Relaxed structures from a DFT study of an O vacancy near the interface of amorphous Al2O3 on amorphous InGa3Zn2O8

They can include metastable forms and reference structures, such as a clean host or a free molecule. Learned potentials proposed many of the starting structures, and made any amorphous part.

A reaction's end (Al52Ga30H2In10O157Zn20, charge +2), relaxed in HSE06:
271
Lattice="11 0 0 0 11 0 0 0 25.3497" pbc="T T T"
Ga 8.366 3.889 0.211
O 7.839 9.363 0.249
O 0.29 9.903 0.298
In 2.53 3.885 0.401
Zn 7.251 0.243 0.538
Zn 3.605 0.679 0.659
O 5.614 7.19 0.725
Ga 5.55 5.232 0.927
Ga 9.577 9.101 0.941
Ga 3.448 7.319 0.981
O 3.694 5.45 1.13
O 8.941 5.46 1.13
O 5.81 3.163 1.201
In 10.966 6.18 1.199
O 1.522 7.701 1.18
O 8.986 2.842 1.617
O 0.379 1.012 1.738
O 2.993 2.299 1.677
Zn 10.928 2.894 1.654
O 3.3 10.147 1.776
Zn 1.471 9.647 1.89
O 6.267 0.322 2.204
O 9.029 10.472 2.225
O 0.744 4.497 2.346
O 9.891 7.771 2.328
Ga 6.06 2.069 2.612
Zn 8.324 6.421 2.737
O 6.003 5.489 2.767
O 3.948 7.822 2.759
Ga 10.354 0.364 3.109
O 7.257 7.988 3.112
Zn 8.611 3.7 3.237
Ga 5.629 7.263 3.286
Ga 2.818 1.999 3.451
Ga 3.887 9.918 3.475
In 7.328 9.995 3.45
O 0.419 9.813 3.617
Zn 4.757 4.545 3.834
O 4.659 2.518 3.855
O 0.979 6.745 3.936
O 7.285 2.399 3.966
Ga 10.716 8.069 3.96
Ga 1.27 4.849 4.072
O 2.875 0.362 4.192
O 8.707 5.236 4.287
Zn 2.828 7.153 4.284
O 10.051 1.716 4.351
O 5.456 9.817 4.424
O 1.768 2.971 4.572
O 3.137 5.216 4.68
O 3.015 8.912 5.051
Zn 1.618 10.281 5.14
O 8.484 10.636 5.095
Ga 8.347 1.503 5.229
O 5.212 7.223 5.151
Ga 5.495 2.47 5.546
O 5.918 4.263 5.571
O 10.056 8.013 5.652
Zn 10.737 2.924 5.809
O 0.549 4.716 5.83
Ga 4.686 8.846 5.929
In 7.836 4.96 6.17
O 6.702 1.295 6.272
Zn 4.806 5.806 6.338
O 8.81 2.878 6.494
In 2.462 3.857 6.489
Zn 10.768 6.34 6.619
O 4.062 2.413 6.742
In 9.136 9.519 6.743
O 0.702 10.232 6.802
O 4.634 10.412 7.029
Ga 6.412 10.835 7.341
O 7.11 9.154 7.376
O 0.968 2.512 7.461
O 9.16 5.76 7.478
O 6.3 5.913 7.624
O 1.338 7.051 7.577
Zn 1.465 0.678 7.73
O 3.656 5.059 7.73
O 4.276 8.048 7.818
Ga 0.894 8.737 7.934
O 8.838 0.247 8.116
Ga 4.435 1.835 8.431
In 8.037 2.209 8.445
O 10.126 8.857 8.531
Ga 3.818 9.747 8.58
Zn 2.885 6.625 8.749
In 6.207 7.682 8.688
O 6.084 1.027 8.791
O 3.12 0.636 8.852
Ga 5.394 4.758 8.909
O 7.085 3.932 9.077
Ga 0.352 2.747 9.219
Zn 8.77 5.084 9.221
O 2.102 9.37 9.169
O 9.637 3.212 9.549
O 4.449 3.215 9.638
O 0.262 0.864 9.696
Ga 9.586 10.947 9.825
O 1.576 3.942 9.897
O 4.819 6.249 9.946
O 7.72 7.403 10.011
Ga 9.461 7.923 9.967
O 5.214 9.691 9.994
Zn 1.929 0.015 10.371
O 9.992 6.228 10.389
O 8.222 1.038 10.596
Zn 6.334 0.441 10.675
O 2.066 6.853 10.69
Ga 3.066 3.334 10.833
H 4.965 9.169 10.765
O 9.78 9.489 11.023
In 0.642 5.363 11.232
O 2.439 1.677 11.491
H 2.533 9.728 11.511
In 9.145 2.615 11.715
Ga 4.411 6.336 11.767
Zn 7.814 6.334 11.761
Ga 2.079 8.219 11.934
O 5.294 1.113 12.149
O 0.001 3.476 12.12
O 8.209 4.482 12.148
O 3.583 4.623 12.052
O 6.037 6.972 12.37
Zn 3.659 0.503 12.785
O 10.267 0.997 12.808
Ga 0.996 1.563 12.768
O 3.502 7.541 12.934
Ga 9.814 9.134 12.89
O 8.469 7.869 12.967
O 0.567 8.312 13.038
O 0.61 5.646 13.307
O 1.992 0.048 13.484
Ga 6.237 1.914 13.497
O 8.063 2.116 13.622
Ga 6.729 8.254 13.57
O 6.036 3.714 13.709
Zn 4.151 4.138 13.8
Al 7.86 4.147 13.848
O 6.538 10.059 13.776
Al 0.185 4.057 13.93
O 1.418 2.759 14.028
Al 0.665 7.047 14.323
O 9.705 10.026 14.487
Ga 9.443 0.934 14.607
O 9.534 4.024 14.614
O 7.513 5.653 14.798
Al 3.755 7.527 14.822
O 4.22 5.73 14.995
O 5.501 1.37 15.136
O 5.775 7.631 15.099
O 3.41 9.323 15.092
O 2.11 6.823 15.238
Al 2.037 10.472 15.161
Al 6.472 10.84 15.331
O 10.327 7.284 15.397
O 3.337 3.448 15.517
Al 5.891 5.811 15.635
Al 1.524 2.521 15.818
O 0.873 4.312 15.788
Al 2.56 5.153 15.846
Al 8.755 6.521 15.8
O 8.052 0.402 15.912
O 10.565 1.923 15.857
O 2.344 0.965 16.029
Al 9.976 9.005 16.005
O 0.715 9.66 16.035
O 8.279 8.252 16.113
Al 4.819 2.72 16.209
Al 9.809 3.549 16.397
O 5.85 4.152 16.493
O 5.764 9.806 16.534
Al 6.622 8.232 16.773
Al 4.103 9.358 16.752
O 9.028 5.174 16.948
O 8.133 2.872 16.978
O 4.083 7.641 16.996
O 6.753 6.392 17.176
Al 7.363 4.427 17.389
Al 8.023 1.209 17.498
O 2.634 5.311 17.589
O 2.944 10.21 17.633
O 4.387 1.958 17.687
O 1.631 2.59 17.747
Al 1.204 9.635 17.771
Al 2.765 1.035 17.921
Al 2.926 6.977 18.148
O 10.268 9.138 18.081
O 10.414 3.483 18.179
O 1.474 7.969 18.233
O 6.608 0.612 18.353
Al 1.286 4.346 18.364
O 9.456 0.832 18.462
Al 0.014 1.819 18.527
O 6.914 8.537 18.497
O 0.987 0.233 18.568
O 0.213 5.737 18.592
Al 9.554 5.075 18.952
Al 7.337 6.84 18.957
Al 10.841 7.443 18.959
O 7.589 4.801 19.099
O 9.086 6.88 19.064
Al 5.219 1.552 19.234
Al 9.556 10.272 19.334
Al 6.457 10.056 19.437
O 4.782 9.367 19.624
O 3.475 0.938 19.674
O 3.554 6.794 19.764
O 6.051 2.914 20.141
O 1.989 4.252 20.069
O 6.05 6.45 20.117
O 0.574 1.917 20.232
O 8.07 10.112 20.218
Al 1.081 0.167 20.467
Al 6.228 4.704 20.541
O 5.799 0.465 20.645
Al 4.988 7.849 20.615
O 2.179 9.745 20.586
O 9.872 4.717 20.673
O 0.268 7.505 20.678
Al 3.851 10.467 20.672
Al 3.038 5.505 20.828
O 10.539 10.337 20.759
Al 1.402 3.04 21.242
O 4.459 4.606 21.407
Al 6.674 1.821 21.484
Al 0.132 5.835 21.535
Al 1.808 8.157 21.53
O 6.335 8.664 21.544
O 1.888 6.262 21.92
O 3.68 8.205 21.871
Al 7.721 9.596 21.878
O 8.348 2.355 21.965
O 7.276 4.877 22.038
Al 8.963 4.215 22.14
O 1.094 0.419 22.261
O 2.771 2.453 22.253
O 0.504 3.991 22.383
O 3.992 10.934 22.479
Al 10.72 10.188 22.581
Al 4.222 3.378 22.659
O 9.194 9.063 22.711
O 7.217 0.112 22.849
O 5.704 2.432 22.847
O 9.877 6.032 22.78
Al 2.562 0.828 23.032
O 0.906 8.84 23.038
Al 6.659 5.772 23.439
O 5.096 6.417 23.445
Al 8.559 1.391 23.464
Al 9.336 7.482 23.542
Al 4.286 7.926 23.474
Al 5.474 10.805 23.466
O 10.047 0.483 23.872
O 9.333 3.747 23.934
O 7.663 7.118 24.025
Al 0.096 3.969 24.056
O 5.474 9.151 24.116
O 4.116 3.453 24.424
O 2.969 8.039 24.642
O 2.17 0.558 24.691
Al 5.783 2.6 24.756
O 6.69 4.58 24.821
Al 1.131 8.403 24.779
O 5.255 0.817 24.919
O 7.592 1.937 24.855
O 0.981 5.149 25.001
O 10.337 7.724 24.993
Al 6.646 8.182 25.043
O 0.578 2.601 25.071
Al 0.457 0.755 25.221

A reaction's end (Al52Ga30H2In10O157Zn20, charge +2), relaxed in HSE06:
271
Lattice="11 0 0 0 11 0 0 0 25.3497" pbc="T T T"
Ga 8.356 3.846 0.207
O 7.852 9.364 0.232
O 0.288 9.89 0.322
In 2.517 3.834 0.394
Zn 7.309 0.243 0.584
Zn 3.605 0.704 0.727
Ga 5.577 5.183 0.933
O 5.888 7.13 0.904
Ga 3.209 7.196 0.993
Ga 9.561 9.099 0.954
O 3.709 5.418 1.052
O 8.847 5.446 1.134
O 5.777 3.139 1.209
In 10.851 6.13 1.15
O 1.397 7.687 1.195
O 8.999 2.835 1.619
Zn 10.943 2.885 1.703
O 0.351 0.997 1.75
O 2.937 2.32 1.767
Zn 1.476 9.649 1.925
O 3.174 10.442 2.126
O 6.297 0.345 2.211
O 9.829 7.727 2.328
O 9.027 10.439 2.256
O 0.647 4.549 2.396
Ga 6.057 2.08 2.645
O 3.873 7.788 2.615
O 5.987 5.443 2.791
Zn 8.231 6.396 2.767
Ga 5.604 7.303 2.958
Ga 10.357 0.334 3.148
Zn 8.635 3.699 3.249
O 7.237 7.996 3.273
Ga 2.75 2.028 3.545
In 7.277 10.019 3.503
O 0.437 9.797 3.665
Ga 3.701 10.206 3.826
O 4.639 2.482 3.91
Zn 4.793 4.54 3.919
Ga 10.733 8.028 3.877
O 7.297 2.421 3.969
O 1.076 6.814 3.976
Ga 1.249 4.93 4.106
O 10.047 1.72 4.339
O 8.704 5.244 4.306
Zn 2.997 7.165 4.274
O 5.389 9.948 4.463
O 1.671 3.063 4.581
O 2.706 0.568 4.679
O 3.141 5.193 4.695
O 5.058 7.282 5.04
O 2.992 8.955 5.095
O 8.517 10.619 5.106
Ga 8.364 1.516 5.242
Zn 1.21 9.549 5.522
Ga 5.477 2.429 5.6
O 5.907 4.223 5.677
O 10.448 8.267 5.71
Zn 10.815 2.923 5.783
O 0.571 4.831 5.916
Ga 4.747 8.886 5.961
In 7.864 4.975 6.214
O 6.738 1.303 6.259
Zn 4.872 5.897 6.299
O 8.873 2.906 6.49
In 2.454 3.957 6.522
Zn 2.402 0.84 6.664
O 3.971 2.295 6.786
Zn 10.907 6.454 6.801
In 9.053 9.396 6.753
O 4.781 10.477 7.01
O 1.118 2.399 7.309
O 7.067 9.058 7.271
O 1.364 10.276 7.271
O 9.166 5.982 7.412
Ga 6.596 10.857 7.424
O 6.3 6.075 7.596
O 3.714 5.11 7.682
O 1.324 7.26 7.873
O 4.151 8.171 7.914
O 8.643 0.183 8.039
Ga 4.508 1.839 8.517
In 8.075 2.267 8.456
Ga 1.014 8.923 8.472
O 10.12 9.046 8.645
Zn 2.974 6.641 8.74
Ga 4.169 9.867 8.673
O 6.172 1.137 8.785
Ga 5.444 4.825 8.841
O 7.137 4.038 8.915
In 6.192 7.762 8.853
O 3.32 0.496 8.971
Ga 0.366 2.634 9.006
Zn 8.817 5.22 9.167
O 9.704 3.296 9.423
O 4.476 3.286 9.604
O 0.096 0.916 9.742
Ga 9.538 10.879 9.741
O 1.586 3.824 9.78
O 5.605 9.638 9.825
O 4.869 6.26 9.915
O 7.814 7.148 9.974
Ga 9.464 7.918 10.031
Zn 1.835 0.268 10.184
O 10.224 6.291 10.237
O 1.855 9.318 10.179
O 8.251 1.068 10.519
Zn 6.403 0.287 10.639
O 2.259 6.625 10.692
Ga 3.074 3.337 10.786
O 9.578 9.49 11.058
In 0.678 5.228 11.151
O 2.466 1.682 11.461
H 4.452 9.768 11.599
In 9.191 2.576 11.658
Ga 4.232 6.375 11.68
Ga 1.914 8.153 11.691
Zn 7.648 6.26 11.787
O 3.557 4.598 12.03
O 5.357 1.149 12.052
O 0.025 3.427 12.092
O 8.243 4.458 12.111
H 4.132 9.472 12.225
O 5.895 6.949 12.368
Zn 3.717 0.458 12.644
Ga 1.019 1.508 12.737
O 10.281 0.977 12.819
O 3.339 7.634 12.845
O 0.495 8.277 12.898
Ga 9.72 9.098 12.889
O 8.386 7.815 12.953
O 0.642 5.603 13.232
Ga 6.254 1.908 13.434
O 2.034 10.953 13.356
Ga 6.651 8.253 13.51
O 8.083 2.113 13.591
O 6.056 3.707 13.674
O 6.537 10.061 13.747
Zn 4.178 4.133 13.756
Al 7.882 4.113 13.814
Al 0.204 4.029 13.893
O 1.415 2.706 14.006
Al 0.671 7.029 14.211
O 9.692 10.003 14.473
Ga 9.45 0.929 14.587
O 9.555 4.022 14.589
Al 3.701 7.527 14.724
O 7.51 5.624 14.768
O 4.203 5.743 14.931
O 5.513 1.374 15.089
O 5.764 7.63 15.072
O 3.417 9.306 15.056
Al 2.045 10.451 15.074
O 2.084 6.819 15.188
O 10.333 7.274 15.294
Al 6.473 10.846 15.3
O 3.341 3.447 15.483
Al 5.878 5.813 15.591
Al 8.775 6.499 15.727
Al 1.536 2.503 15.79
O 0.88 4.293 15.751
Al 2.555 5.152 15.81
O 8.053 0.406 15.889
O 10.565 1.911 15.858
O 2.343 0.932 15.971
Al 9.99 8.976 15.967
O 0.733 9.641 15.987
O 8.301 8.216 16.101
Al 4.826 2.715 16.163
Al 9.826 3.551 16.373
O 5.844 4.153 16.457
O 5.772 9.803 16.505
Al 6.632 8.22 16.732
Al 4.109 9.333 16.707
O 9.044 5.183 16.92
O 8.142 2.883 16.961
O 4.09 7.63 17
O 6.74 6.381 17.152
Al 7.363 4.446 17.347
Al 8.04 1.216 17.469
O 4.397 1.946 17.646
O 2.626 5.308 17.56
O 2.971 10.195 17.613
O 1.646 2.567 17.716
Al 1.221 9.624 17.725
Al 2.78 1.014 17.884
Al 2.935 6.968 18.141
O 10.276 9.128 18.056
O 10.434 3.476 18.162
O 1.48 7.963 18.217
O 6.621 0.623 18.332
Al 1.294 4.331 18.35
O 1.005 0.21 18.547
O 9.457 0.818 18.453
Al 0.027 1.799 18.499
O 6.919 8.538 18.46
O 0.222 5.727 18.605
Al 9.554 5.069 18.937
Al 7.337 6.839 18.924
Al 10.847 7.44 18.944
O 7.586 4.8 19.071
O 9.089 6.874 19.058
Al 5.224 1.565 19.204
Al 9.55 10.251 19.32
Al 6.466 10.068 19.372
O 3.492 0.937 19.647
O 4.82 9.356 19.671
O 3.547 6.786 19.767
O 6.034 2.926 20.137
O 2.006 4.227 20.057
O 6.06 6.456 20.108
O 0.59 1.893 20.21
O 8.054 10.07 20.211
Al 1.097 0.145 20.454
Al 6.24 4.711 20.527
O 5.802 0.473 20.625
Al 4.994 7.838 20.65
O 2.22 9.741 20.609
O 9.86 4.701 20.664
O 0.272 7.508 20.666
O 10.545 10.328 20.741
Al 3.889 10.496 20.671
Al 3.032 5.495 20.827
Al 1.407 3.015 21.229
O 4.462 4.63 21.447
Al 6.654 1.828 21.478
Al 0.12 5.829 21.508
Al 1.816 8.14 21.53
O 6.314 8.6 21.659
O 1.866 6.236 21.913
O 3.678 8.126 21.918
Al 7.696 9.569 21.878
O 8.332 2.333 21.975
O 7.269 4.872 22.038
Al 8.962 4.204 22.141
O 2.776 2.423 22.244
O 1.099 0.403 22.263
O 0.497 3.953 22.374
O 4.008 10.908 22.497
Al 10.716 10.182 22.564
Al 4.215 3.36 22.661
O 9.192 9.058 22.689
O 9.882 6.023 22.765
O 7.198 0.072 22.872
O 5.7 2.423 22.851
Al 2.568 0.801 23.049
O 0.892 8.829 23.036
Al 8.536 1.343 23.46
Al 6.652 5.746 23.456
Al 9.327 7.476 23.509
Al 4.266 7.902 23.533
Al 5.468 10.758 23.52
O 5.098 6.408 23.643
O 10.045 0.468 23.875
O 9.337 3.749 23.938
Al 0.101 3.942 24.049
O 7.67 7.096 24.003
O 5.436 9.116 24.216
O 4.09 3.4 24.427
O 2.184 0.534 24.723
O 2.914 8.02 24.683
Al 5.773 2.573 24.759
O 6.681 4.517 24.807
Al 1.07 8.404 24.777
O 5.226 0.803 24.945
O 7.59 1.91 24.86
O 0.97 5.131 25.01
O 10.299 7.72 24.982
O 0.598 2.59 25.084
Al 6.679 8.144 25.058
Al 0.456 0.743 25.24
